Relaxed point defects in AsCuAg2S4 (I-42m)

Each is one defect in a periodic cell, named by the atoms that it adds and removes. Nearby atoms may have rearranged, and its site needn't be the most stable one. Unless it was free, the lattice is the bulk crystal's, which may come from another functional.

Ag in place of one S atom (Ag13As6Cu6S23, charge +1), relaxed in r2SCAN:
48
Lattice="7.9514 2.6505 5.9664 2.6505 -7.9514 -5.9664 2.6505 7.9514 -5.9664" pbc="T T T"
Ag 4.993 3.139 -8.604
S 3.867 -4.022 -7.321
S 6.666 -1.342 -7.268
S 3.903 1.338 -7.264
S 6.773 4.053 -7.208
S 9.352 1.463 -7.089
Cu 5.203 5.273 -6.08
As 2.682 -2.589 -6.018
As 7.993 -2.585 -5.95
Cu 5.316 0.032 -6.006
As 7.926 2.658 -5.896
As 2.698 7.956 -5.926
Ag 3.543 -5.675 -5.064
S 6.421 6.85 -4.79
S 6.706 -3.905 -4.706
S 3.934 -1.338 -4.716
S 12.005 1.321 -4.661
S 6.61 1.378 -4.656
S 3.943 3.9 -4.723
S 9.243 -1.34 -4.634
S 9.138 3.968 -4.573
Ag 7.607 5.406 -3.13
Ag 5.358 -2.57 -3.047
Ag 2.505 -0.154 -2.958
Ag 7.843 -0.032 -2.969
Ag 10.633 2.635 -3.046
Ag 2.717 5.258 -2.98
Ag 5.343 2.751 -2.945
Ag 5.763 7.819 -2.694
S 1.125 -1.399 -1.354
S 3.976 1.26 -1.415
S 9.207 -4.135 -1.296
S 9.3 1.278 -1.315
S 9.21 6.497 -1.294
S 6.552 -1.3 -1.224
S 6.622 4.055 -1.243
Cu 3.059 3.036 -0.469
Cu 7.863 -2.767 -0.004
As 5.272 0.057 -0.031
Cu 7.976 2.666 -0.014
As 10.561 5.288 0.002
Cu 8.012 7.905 0.077
S 9.389 -1.415 1.2
S 6.63 1.239 1.258
S 9.348 3.971 1.299
Ag 7.856 -0.251 2.919
Ag 5.278 2.544 2.892
Ag 7.815 5.062 2.947

Ag in place of one S atom (Ag13As6Cu6S23, charge -1), loosely relaxed in r2SCAN:
48
Lattice="7.9514 2.6505 5.9664 2.6505 -7.9514 -5.9664 2.6505 7.9514 -5.9664" pbc="T T T"
Ag 5.267 -2.422 -8.914
Ag 5.262 3.224 -8.61
S 3.929 -3.86 -7.27
S 6.721 -1.25 -7.262
S 9.278 1.497 -7.063
S 3.993 1.461 -7.046
S 6.713 4.128 -7.022
As 8.005 -2.558 -5.949
Cu 5.366 0.015 -5.932
Cu 10.606 -0.004 -5.859
Cu 5.08 5.34 -5.924
As 7.797 2.591 -5.79
Ag 3.366 -5.492 -5.274
S 3.951 -1.323 -4.771
S 12 1.429 -4.771
S 6.745 -3.925 -4.716
S 6.546 6.759 -4.743
S 9.194 -1.271 -4.61
S 9.087 3.865 -4.619
S 3.843 3.984 -4.573
S 6.559 1.306 -4.5
Ag 5.047 -2.866 -3.15
Ag 2.473 -0.174 -3.105
Ag 11.009 3.012 -3.129
Ag 7.89 5.426 -3.03
Ag 10.478 -2.594 -2.855
Ag 5.22 2.753 -2.87
Ag 8 0.111 -2.76
Ag 5.846 7.898 -2.765
S 9.151 -4.258 -1.551
S 9.534 1.564 -1.488
S 1.152 -1.441 -1.443
S 6.526 -1.423 -1.384
S 3.923 1.17 -1.383
S 6.616 4.074 -1.255
S 9.281 6.587 -1.213
Cu 3.069 2.982 -0.439
Cu 7.745 -2.966 -0.284
As 5.338 -0.04 -0.11
Cu 8.064 2.656 -0.093
As 10.39 0.114 0.035
As 10.546 5.309 0.1
S 6.764 1.131 1.138
S 9.206 4.071 1.358
S 9.011 -2.404 1.579
Ag 5.238 2.256 2.74
Ag 8.113 -0.398 2.757
As 8.001 2.69 5.831

Cu in place of one S atom (Ag12As6Cu7S23, charge +1), loosely relaxed in r2SCAN:
48
Lattice="7.9514 2.6505 5.9664 2.6505 -7.9514 -5.9664 2.6505 7.9514 -5.9664" pbc="T T T"
Ag 5.008 3.128 -8.609
S 3.936 -3.88 -7.296
S 3.949 1.345 -7.261
S 6.666 -1.346 -7.239
S 6.8 4.047 -7.199
S 9.377 1.423 -7.064
Cu 5.375 0.09 -5.993
Cu 5.222 5.243 -6.043
As 7.979 -2.619 -5.931
As 2.794 -2.446 -5.919
As 2.648 2.619 -5.942
As 7.981 2.694 -5.891
As 2.774 7.883 -5.818
S 6.457 6.813 -4.762
S 6.649 -3.875 -4.669
S 4.007 3.837 -4.686
S 9.221 -1.356 -4.619
S 4.035 -1.196 -4.611
S 11.979 1.275 -4.632
S 6.697 1.395 -4.649
S 9.188 3.988 -4.546
Ag 2.859 5.357 -3.062
Ag 7.621 5.368 -3.083
Ag 5.4 -2.521 -2.961
Ag 10.652 2.625 -3.018
Ag 7.957 0.058 -2.929
Ag 5.406 2.669 -2.897
Ag 2.53 -0.177 -2.821
Ag 5.783 7.756 -2.663
S 9.153 -4.307 -1.26
S 1.118 -1.472 -1.317
S 3.974 1.288 -1.329
S 9.232 6.459 -1.274
S 6.622 -1.228 -1.199
S 9.353 1.331 -1.24
S 6.639 4.019 -1.187
Cu 10.381 -2.64 -0.573
Cu 2.967 3 -0.375
Cu 7.842 -2.763 -0.018
As 5.291 0.062 0.017
Cu 8.008 2.653 0.073
Cu 8.027 7.839 0.093
S 9.53 -1.359 1.204
S 6.646 1.232 1.325
S 9.427 3.937 1.346
Ag 5.054 2.43 2.823
Ag 7.656 4.874 2.803
Ag 7.862 -0.317 2.911

Cu in place of one S atom (Ag12As6Cu7S23, charge -1), relaxed in r2SCAN:
48
Lattice="7.9514 2.6505 5.9664 2.6505 -7.9514 -5.9664 2.6505 7.9514 -5.9664" pbc="T T T"
Ag 5.377 -2.363 -9
Ag 5.349 3.235 -8.621
S 3.955 -3.814 -7.252
S 6.698 -1.268 -7.239
S 4.005 1.438 -7.092
S 9.341 1.536 -7.047
S 6.745 4.135 -6.997
As 7.992 -2.59 -5.926
Cu 5.379 0.05 -5.933
As 2.624 2.638 -5.887
Cu 5.094 5.344 -5.941
As 7.814 2.58 -5.77
S 12.011 1.41 -4.795
S 6.736 -3.915 -4.663
S 4.006 -1.26 -4.709
S 6.515 6.76 -4.699
S 9.21 -1.275 -4.641
S 3.888 3.938 -4.588
S 9.079 3.868 -4.579
S 6.59 1.29 -4.47
Ag 5.086 -2.798 -3.093
Ag 2.467 -0.178 -3.059
Ag 10.943 2.889 -3.107
Ag 7.833 5.403 -2.989
Ag 10.504 -2.563 -2.895
Ag 5.157 2.651 -2.833
Ag 8.035 0.049 -2.744
Ag 5.922 7.819 -2.636
S 9.168 -4.214 -1.527
S 1.135 -1.459 -1.447
S 9.504 1.539 -1.436
S 6.524 -1.391 -1.326
S 3.861 1.185 -1.277
S 9.341 6.567 -1.271
S 6.584 4.031 -1.241
Cu 2.981 2.997 -0.362
Cu 7.714 -2.951 -0.204
Cu 10.596 -2.531 -0.116
As 0.097 0.058 -0.103
Cu 8.056 2.677 -0.089
As 5.313 -0.033 -0.049
Cu 7.988 7.905 0.026
As 10.428 0.181 0.14
S 6.77 1.118 1.179
S 9.234 4.066 1.354
S 9.181 -2.55 1.559
Ag 8.221 -0.465 2.653
Ag 5.283 2.29 2.757

Cu in place of one S atom (Ag12As6Cu7S23, charge -3), loosely relaxed in r2SCAN:
48
Lattice="7.9514 2.6505 5.9664 2.6505 -7.9514 -5.9664 2.6505 7.9514 -5.9664" pbc="T T T"
Ag 7.874 0.832 -9.823
Ag 5.374 1.555 -8.936
Ag 5.209 -2.485 -8.814
S 6.37 -0.456 -8.029
S 9.046 1.296 -7.207
S 6.501 3.828 -7.201
S 4.068 -3.981 -6.982
S 3.745 1.419 -6.935
As 7.908 -2.55 -5.961
Cu 10.523 0.022 -6.042
Cu 5.494 0.169 -6.034
Cu 5.203 5.276 -5.955
As 7.886 2.657 -5.915
As 2.68 -2.484 -5.677
Cu 3.253 -5.535 -5.477
S 11.946 1.4 -4.903
S 4.283 -1.22 -4.711
S 9.148 3.945 -4.662
S 6.596 6.774 -4.695
S 9.293 -1.335 -4.631
S 6.709 1.357 -4.563
S 3.834 4.035 -4.511
S 6.865 -3.945 -4.447
Ag 10.768 2.681 -3.077
Ag 2.748 -0.135 -3.035
Ag 7.705 5.261 -2.971
Ag 5.145 -2.801 -2.913
Ag 5.392 2.815 -2.928
Ag 8.134 -0.041 -2.82
Ag 10.551 -2.43 -2.746
S 9.216 -4.231 -1.565
S 1.277 -1.403 -1.429
S 4.099 1.232 -1.269
S 9.517 1.413 -1.29
S 9.21 6.581 -1.259
S 6.67 -1.444 -1.248
S 6.657 3.96 -1.095
Cu 8.015 -2.969 -0.08
As 0.065 0.055 -0.138
As 5.436 -0.098 -0.016
Cu 3.115 2.787 -0.001
Cu 8.092 2.624 0.131
As 10.45 5.379 0.182
S 6.812 1.06 1.313
S 9.238 4.06 1.53
S 9.365 -2.238 1.635
Ag 8.178 -0.451 2.912
Ag 5.213 2.152 2.922

Cu in place of one As atom (Ag12As5Cu7S24, charge -4), loosely relaxed in r2SCAN:
48
Lattice="7.9514 2.6505 5.9664 2.6505 -7.9514 -5.9664 2.6505 7.9514 -5.9664" pbc="T T T"
Ag 5.391 2.644 -8.968
Ag 4.931 -2.553 -8.894
S 6.598 -1.375 -7.406
S 9.214 1.099 -7.367
S 3.975 1.392 -7.291
S 3.854 -4.085 -7.244
S 6.705 3.93 -7.218
Cu 5.378 0.018 -6.083
As 7.885 -2.665 -5.993
As 2.714 -2.608 -5.984
As 2.681 2.67 -5.969
As 8.137 2.666 -5.974
Cu 5.32 5.341 -6.019
Cu 5.26 -5.338 -5.92
Cu 10.576 -0.018 -5.93
Cu 13.181 2.67 -5.945
S 6.681 1.42 -4.763
S 3.919 -6.658 -4.651
S 6.646 -3.985 -4.689
S 9.221 -1.445 -4.696
S 4.124 -1.24 -4.661
S 11.835 1.364 -4.687
S 3.891 4.003 -4.669
S 6.756 6.562 -4.709
S 9.356 4.201 -4.524
Ag 5.234 7.856 -3.17
Ag 7.842 -0.009 -3.086
Ag 5.206 2.635 -3.054
Ag 10.545 2.611 -2.978
Ag 5.338 -2.625 -2.919
Ag 2.71 -0.234 -2.901
Ag 7.858 -5.276 -2.835
Ag 8.003 5.316 -2.794
S 9.251 -3.974 -1.303
S 9.23 1.274 -1.322
S 3.935 1.359 -1.323
S 6.547 3.965 -1.275
S 9.394 6.672 -1.258
S 1.291 -1.284 -1.217
S 6.679 -1.273 -1.228
Cu 8.024 -2.66 0.007
As 5.294 0.039 -0.018
Cu 7.96 2.64 0.003
S 9.388 -1.239 1.261
S 6.539 1.319 1.337
S 9.368 3.944 1.293
Ag 8.162 0.232 2.92
Ag 7.908 5.077 2.944

Cu in place of one As atom (Ag12As5Cu7S24, charge -3, atomic moments summing to 0.9 μB), loosely relaxed in r2SCAN:
48
Lattice="7.9514 2.6505 5.9664 2.6505 -7.9514 -5.9664 2.6505 7.9514 -5.9664" pbc="T T T"
Ag 5.382 2.642 -8.976
Ag 5.037 -2.544 -8.937
S 6.634 -1.389 -7.355
S 9.271 1.171 -7.315
S 3.975 1.363 -7.281
S 3.914 -4.018 -7.239
S 6.664 3.943 -7.21
As 2.671 -2.671 -5.99
As 7.92 -2.657 -5.98
Cu 5.364 -0.017 -6.028
As 8.057 2.644 -6.003
As 2.688 2.656 -5.976
Cu 5.312 5.324 -5.993
Cu 5.257 -5.35 -5.911
S 6.651 -3.971 -4.706
S 4.002 -1.365 -4.728
S 9.253 -1.409 -4.706
S 6.685 1.397 -4.717
S 11.885 1.381 -4.679
S 3.911 3.967 -4.657
S 6.717 6.601 -4.693
S 3.939 -6.666 -4.638
S 9.231 4.088 -4.628
Ag 5.263 7.915 -3.093
Ag 7.909 -0.004 -3.038
Ag 5.228 2.649 -3.004
Ag 10.571 2.66 -3.036
Ag 7.87 -5.237 -2.856
Ag 5.318 -2.658 -2.944
Ag 2.631 -0.221 -2.932
Ag 7.98 5.362 -2.848
S 9.256 -3.96 -1.312
S 6.623 -1.266 -1.256
S 3.951 1.306 -1.315
S 9.314 1.288 -1.292
S 6.58 3.974 -1.276
S 9.404 6.649 -1.282
S 1.301 -1.307 -1.198
Cu 10.549 -5.252 0.005
Cu 7.974 -2.678 -0.011
As 5.278 0.028 -0.014
Cu 7.966 2.631 0.007
Cu 7.983 7.944 0.039
S 9.335 -1.246 1.273
S 6.527 1.32 1.312
S 9.371 3.965 1.298
Ag 8.12 0.271 2.929
Ag 7.916 5.13 2.956

Cu in place of one As atom (Ag12As5Cu7S24, charge -5, atomic moments summing to 0.8 μB), loosely relaxed in r2SCAN:
48
Lattice="7.9514 2.6505 5.9664 2.6505 -7.9514 -5.9664 2.6505 7.9514 -5.9664" pbc="T T T"
Ag 5.387 2.674 -8.963
Ag 4.931 -2.575 -8.937
S 6.596 -1.377 -7.425
S 9.227 1.122 -7.382
S 3.97 1.391 -7.294
S 3.869 -4.024 -7.215
S 6.706 3.921 -7.2
Cu 5.378 0.019 -6.111
As 7.887 -2.641 -6.001
As 2.671 2.657 -5.966
Cu 13.214 2.68 -5.952
Cu 5.318 5.325 -5.988
Cu 5.245 -5.31 -5.895
As 2.666 -2.599 -5.905
Cu 10.583 0.006 -5.935
As 8.119 2.632 -5.932
S 6.657 -3.959 -4.692
S 9.245 -1.436 -4.705
S 6.631 1.359 -4.747
S 11.844 1.395 -4.697
S 3.888 3.99 -4.664
S 6.772 6.538 -4.7
S 3.927 -6.643 -4.635
S 4.199 -1.197 -4.625
S 9.359 4.201 -4.543
Ag 5.258 7.844 -3.191
Ag 7.885 -0.014 -3.084
Ag 5.223 2.618 -3.048
Ag 10.55 2.623 -2.984
Ag 7.868 -5.261 -2.874
Ag 5.33 -2.625 -2.897
Ag 2.703 -0.239 -2.921
Ag 8.015 5.299 -2.787
S 9.279 -3.994 -1.333
S 9.2 1.302 -1.349
S 3.874 1.42 -1.339
S 6.538 3.969 -1.272
S 1.313 -1.291 -1.213
S 6.702 -1.288 -1.231
S 9.39 6.673 -1.248
As 5.275 0.029 -0.059
Cu 8.023 -2.712 -0.039
Cu 7.933 2.623 0.008
S 9.284 -1.324 1.288
S 6.524 1.286 1.327
S 9.338 3.94 1.29
Ag 8.186 0.221 2.925
Ag 7.956 5.133 2.969

As in place of one S atom (Ag12As7Cu6S23, charge -1), loosely relaxed in r2SCAN:
48
Lattice="7.9514 2.6505 5.9664 2.6505 -7.9514 -5.9664 2.6505 7.9514 -5.9664" pbc="T T T"
Ag 5.176 -2.502 -8.95
Ag 5.059 2.614 -9.046
S 9.145 1.279 -7.276
S 6.603 3.9 -7.273
S 3.987 -3.914 -7.213
S 6.687 -1.354 -7.247
S 3.959 1.396 -7.209
As 2.668 -2.61 -5.988
Cu 5.328 0.004 -5.971
As 7.946 2.65 -6.012
Cu 5.287 5.302 -6.001
As 2.711 -7.847 -5.892
As 7.975 -2.638 -5.923
S 11.926 1.395 -4.776
S 6.819 6.545 -4.764
S 3.961 -1.361 -4.676
S 9.305 -1.373 -4.664
S 6.698 1.379 -4.684
S 9.245 3.921 -4.717
S 3.869 3.985 -4.665
S 6.73 -3.94 -4.639
As 4.07 -6.575 -4.464
Ag 5.297 2.689 -3.053
Ag 5.302 7.6 -3.121
Ag 5.283 -2.723 -2.963
Ag 2.634 0.007 -2.978
Ag 8.015 0.017 -3.007
Ag 10.675 2.694 -2.996
Ag 10.625 -2.656 -2.904
Ag 7.958 5.185 -2.922
S 9.277 -4.037 -1.317
S 1.282 -1.26 -1.263
S 6.603 -1.266 -1.345
S 4.027 1.329 -1.317
S 9.345 1.341 -1.311
S 9.302 6.582 -1.312
S 6.562 3.97 -1.246
Cu 7.942 -2.656 -0.061
As 5.321 0.008 -0.056
Cu 7.941 7.957 -0.075
Cu 7.961 2.645 0.002
Cu 2.726 2.685 0.04
As 10.579 5.317 0.017
S 9.258 -1.19 1.209
S 6.582 1.264 1.272
S 9.297 4.02 1.3
Ag 7.998 0.051 3.025
Ag 5.279 2.517 3.032
